Relaxed structures: Fm-3m Al(100) on I4/mcm Ir3Si(001)

17 cells of Al(100) on 5 of Ir3Si(001), with [053] along [120]; the film is strained by +0.8% and +0.8% in the plane and −0.7% along its normal. The learned potential PET-MAD placed the film on the substrate, for up to three pairs of terminations. DFT then relaxed up to 6 Å on each side of the interface, with the rest of the substrate held and the rest of the film rigid, and the same atoms of each slab alone.

The interface (Al102Ir90Si30), relaxed in r2SCAN+rVV10:
222
Lattice="5.2276 10.4552 0 -10.4552 5.2276 0 0 0 35.84" pbc="T T F"
Ir -2.611 2.613 6.94
Si 0.001 2.61 6.905
Si -7.839 5.226 6.904
Ir -5.229 5.224 6.94
Si -2.611 5.226 6.904
Ir -0.002 5.224 6.94
Ir -7.839 7.84 6.94
Si -5.226 7.837 6.905
Ir -2.611 7.84 6.94
Si 0.001 7.837 6.905
Ir 2.616 7.84 6.94
Si -7.838 10.454 6.904
Ir -5.229 10.451 6.94
Si -2.611 10.454 6.904
Ir -0.002 10.451 6.94
Si 2.617 10.454 6.904
Ir 5.226 10.451 6.94
Si -5.226 13.065 6.905
Ir -2.611 13.068 6.94
Si 0.001 13.065 6.905
Ir -0.981 1.631 8.917
Ir -4.246 3.593 8.919
Ir 0.982 3.593 8.919
Ir -6.861 4.245 8.919
Ir -1.633 4.245 8.919
Ir -8.822 6.206 8.915
Ir -3.595 6.206 8.915
Ir 1.633 6.206 8.915
Ir -6.208 6.859 8.917
Ir -0.981 6.859 8.917
Ir -4.246 8.821 8.919
Ir 0.982 8.821 8.919
Ir -6.861 9.473 8.919
Ir -1.633 9.473 8.919
Ir 3.595 9.473 8.919
Ir -3.595 11.434 8.915
Ir 1.633 11.434 8.915
Ir -6.208 12.087 8.917
Ir -0.981 12.087 8.917
Ir -4.246 14.048 8.919
Ir -2.613 2.611 10.891
Si -0.002 2.611 10.892
Ir -10.452 5.228 10.891
Si -7.843 5.227 10.891
Ir -5.225 5.228 10.891
Si -2.615 5.227 10.891
Ir 0.003 5.228 10.891
Si 2.612 5.227 10.891
Ir -7.841 7.838 10.891
Si -5.23 7.838 10.892
Ir -2.613 7.839 10.891
Si -0.002 7.838 10.892
Ir 2.614 7.839 10.891
Ir -5.225 10.455 10.891
Si -2.615 10.455 10.891
Ir 0.003 10.455 10.891
Si 2.612 10.455 10.891
Si -5.23 13.066 10.892
Ir -2.613 13.066 10.891
Si -0.002 13.066 10.892
Ir -1.635 0.982 12.857
Ir -6.193 3.567 12.88
Ir -0.958 3.586 12.879
Ir -3.578 4.255 12.86
Ir 1.642 4.266 12.88
Ir -6.872 6.189 12.89
Ir -1.638 6.185 12.88
Ir -9.483 6.874 12.86
Ir -4.242 6.863 12.858
Ir 0.961 6.866 12.88
Ir -6.211 8.817 12.856
Ir -0.969 8.806 12.859
Ir 4.265 8.807 12.889
Ir -3.579 9.489 12.889
Ir 1.639 9.469 12.857
Ir -6.874 11.423 12.86
Ir -1.657 11.421 12.881
Ir -4.259 12.113 12.882
Ir 0.966 12.1 12.891
Ir -3.567 14.714 12.881
Ir -5.199 5.194 14.846
Ir -10.422 5.252 14.845
Si -5.226 7.842 14.765
Ir -0.028 10.426 14.845
Ir -5.252 10.482 14.845
Si 2.615 10.453 14.765
Si -5.19 2.635 14.888
Si 0.03 2.631 14.875
Ir -2.6 2.666 14.86
Si -2.594 5.197 14.876
Ir 0.001 5.225 14.918
Si -7.86 5.26 14.888
Si 2.597 5.254 14.875
Ir -2.557 7.827 14.86
Si -0.027 7.822 14.875
Ir 2.604 7.785 14.86
Ir -7.893 7.851 14.86
Si -2.59 10.417 14.887
Si -5.261 13.048 14.887
Ir -2.612 13.068 14.883
Ir -6.193 6.884 16.724
Ir -4.256 8.792 16.724
Ir 3.57 9.485 16.724
Ir 1.663 11.422 16.725
Ir -0.983 1.626 16.865
Ir -6.869 4.267 16.884
Ir -3.595 6.21 16.866
Ir 0.988 8.824 16.864
Ir -6.854 9.467 16.863
Ir -3.581 11.411 16.882
Ir -6.172 12.079 16.949
Ir -0.955 12.098 16.883
Ir -4.267 14.036 16.884
Ir -4.277 3.599 16.955
Ir 0.973 3.567 16.951
Ir -1.655 4.254 16.952
Ir -8.827 6.173 16.952
Ir 1.66 6.196 16.952
Ir -0.968 6.883 16.952
Ir -1.623 9.506 16.952
Al -2.792 2.422 18.62
Al -7.65 7.659 18.616
Al -2.797 8.022 18.619
Al 2.799 8.026 18.615
Al 0.004 5.221 18.717
Al -5.409 5.721 18.697
Al -5.039 9.957 18.693
Al 4.731 10.265 18.697
Al 0.494 10.635 18.692
Al -0.025 2.47 18.926
Al -5.813 3.03 18.88
Al -8.26 4.638 18.878
Al -2.745 5.258 18.927
Al 0.039 7.97 18.926
Al -7.7 10.422 18.924
Al -2.193 11.039 18.878
Al -4.639 12.645 18.876
Al 1.224 3.622 20.945
Al -1.582 4.003 20.944
Al 1.602 6.425 20.949
Al -1.199 6.806 20.947
Al -2.607 13.054 20.93
Al -2.188 1.288 20.964
Al -4.413 4.594 20.983
Al -9.828 6.019 20.984
Al -3.913 7.407 20.966
Al -6.518 8.237 20.965
Al 2.21 9.138 20.968
Al -0.606 9.637 20.985
Al -3.348 10.211 21.048
Al -6.023 11.056 20.986
Al 0.235 12.311 21.046
Al -7.088 5.431 21.051
Al -5.441 13.798 21.052
Al -0.565 2.436 22.975
Al -3.338 3.014 22.97
Al -6.141 3.648 22.973
Al 0.011 5.211 22.957
Al -2.766 5.787 22.976
Al -5.503 6.432 22.997
Al -8.247 7.091 22.97
Al 3.359 7.41 22.971
Al 0.586 7.99 22.977
Al -2.187 8.56 22.971
Al -4.931 9.217 22.997
Al -7.667 9.863 22.976
Al 4.016 10.155 22.997
Al 1.231 10.726 22.996
Al -1.553 11.364 22.972
Al -4.293 12.001 22.973
Al -3.655 14.744 22.974
Al -2.296 1.368 24.951
Al 1.087 3.521 24.951
Al -1.681 4.136 24.951
Al -4.448 4.75 24.951
Al -7.216 5.365 24.951
Al -9.983 5.981 24.951
Al 1.702 6.288 24.951
Al -1.065 6.903 24.951
Al -3.833 7.518 24.951
Al -6.601 8.133 24.951
Al 2.317 9.056 24.951
Al -0.451 9.671 24.951
Al -3.218 10.286 24.951
Al -5.986 10.901 24.951
Al 0.164 12.438 24.951
Al -2.603 13.053 24.951
Al -5.371 13.668 24.951
Al -0.606 2.444 26.952
Al -3.373 3.058 26.952
Al -6.141 3.674 26.952
Al 0.009 5.211 26.952
Al -2.758 5.826 26.952
Al -5.526 6.441 26.952
Al -8.293 7.056 26.952
Al 3.392 7.364 26.952
Al 0.624 7.979 26.952
Al -2.143 8.594 26.952
Al -4.911 9.209 26.952
Al -7.678 9.824 26.952
Al 4.007 10.131 26.952
Al 1.239 10.746 26.952
Al -1.528 11.361 26.952
Al -4.296 11.976 26.952
Al -3.681 14.744 26.952
Al -2.297 1.365 28.97
Al 1.085 3.518 28.97
Al -1.682 4.133 28.97
Al -4.45 4.748 28.97
Al -7.217 5.363 28.97
Al -9.985 5.978 28.97
Al 1.701 6.285 28.97
Al -1.067 6.9 28.97
Al -3.835 7.515 28.97
Al -6.602 8.13 28.97
Al 2.315 9.053 28.97
Al -0.452 9.668 28.97
Al -3.22 10.283 28.97
Al -5.987 10.898 28.97
Al 0.163 12.435 28.97
Al -2.605 13.05 28.97
Al -5.372 13.665 28.97

The strained slab of Fm-3m Al(100) alone (Al102), relaxed in r2SCAN+rVV10:
102
Lattice="5.2276 10.4552 0 -10.4552 5.2276 0 0 0 24" pbc="T T F"
Al -0.598 2.438 6.914
Al -3.366 3.053 6.914
Al -6.133 3.668 6.914
Al 0.017 5.206 6.914
Al -2.751 5.821 6.914
Al -5.518 6.436 6.914
Al -8.286 7.051 6.914
Al 3.399 7.358 6.914
Al 0.632 7.973 6.914
Al -2.136 8.588 6.914
Al -4.903 9.203 6.914
Al -7.671 9.818 6.914
Al 4.014 10.126 6.914
Al 1.247 10.741 6.914
Al -1.521 11.356 6.914
Al -4.288 11.971 6.914
Al -3.673 14.738 6.914
Al -2.289 1.362 8.97
Al 1.093 3.514 8.97
Al -1.674 4.129 8.97
Al -4.442 4.744 8.97
Al -7.21 5.359 8.97
Al -9.977 5.974 8.97
Al 1.708 6.282 8.97
Al -1.059 6.897 8.97
Al -3.827 7.512 8.97
Al -6.595 8.127 8.97
Al 2.323 9.05 8.97
Al -0.444 9.665 8.97
Al -3.212 10.28 8.97
Al -5.979 10.895 8.97
Al 0.171 12.432 8.97
Al -2.597 13.047 8.97
Al -5.365 13.662 8.97
Al -0.598 2.438 11.011
Al -3.366 3.053 11.011
Al -6.133 3.668 11.011
Al 0.017 5.206 11.011
Al -2.751 5.821 11.011
Al -5.518 6.436 11.011
Al -8.286 7.051 11.011
Al 3.4 7.358 11.011
Al 0.632 7.973 11.011
Al -2.136 8.588 11.011
Al -4.903 9.203 11.011
Al -7.671 9.818 11.011
Al 4.014 10.126 11.011
Al 1.247 10.741 11.011
Al -1.521 11.356 11.011
Al -4.288 11.971 11.011
Al -3.673 14.739 11.011
Al -2.289 1.362 13.004
Al 1.093 3.515 13.004
Al -1.674 4.13 13.004
Al -4.442 4.745 13.004
Al -7.209 5.36 13.004
Al -9.977 5.975 13.004
Al 1.708 6.282 13.004
Al -1.059 6.897 13.004
Al -3.827 7.512 13.004
Al -6.594 8.127 13.004
Al 2.323 9.05 13.004
Al -0.444 9.665 13.004
Al -3.212 10.28 13.004
Al -5.979 10.895 13.004
Al 0.171 12.432 13.004
Al -2.597 13.047 13.004
Al -5.364 13.662 13.004
Al -0.599 2.438 15.005
Al -3.367 3.053 15.005
Al -6.135 3.668 15.005
Al 0.016 5.205 15.005
Al -2.752 5.82 15.005
Al -5.519 6.435 15.005
Al -8.287 7.05 15.005
Al 3.398 7.358 15.005
Al 0.631 7.973 15.005
Al -2.137 8.588 15.005
Al -4.904 9.203 15.005
Al -7.672 9.818 15.005
Al 4.013 10.125 15.005
Al 1.246 10.74 15.005
Al -1.522 11.355 15.005
Al -4.289 11.97 15.005
Al -3.674 14.738 15.005
Al -2.291 1.359 17.022
Al 1.092 3.512 17.022
Al -1.676 4.127 17.022
Al -4.443 4.742 17.022
Al -7.211 5.357 17.022
Al -9.979 5.972 17.022
Al 1.707 6.279 17.022
Al -1.061 6.894 17.022
Al -3.828 7.509 17.022
Al -6.596 8.124 17.022
Al 2.322 9.047 17.022
Al -0.446 9.662 17.022
Al -3.213 10.277 17.022
Al -5.981 10.892 17.022
Al 0.169 12.43 17.022
Al -2.598 13.045 17.022
Al -5.366 13.659 17.022
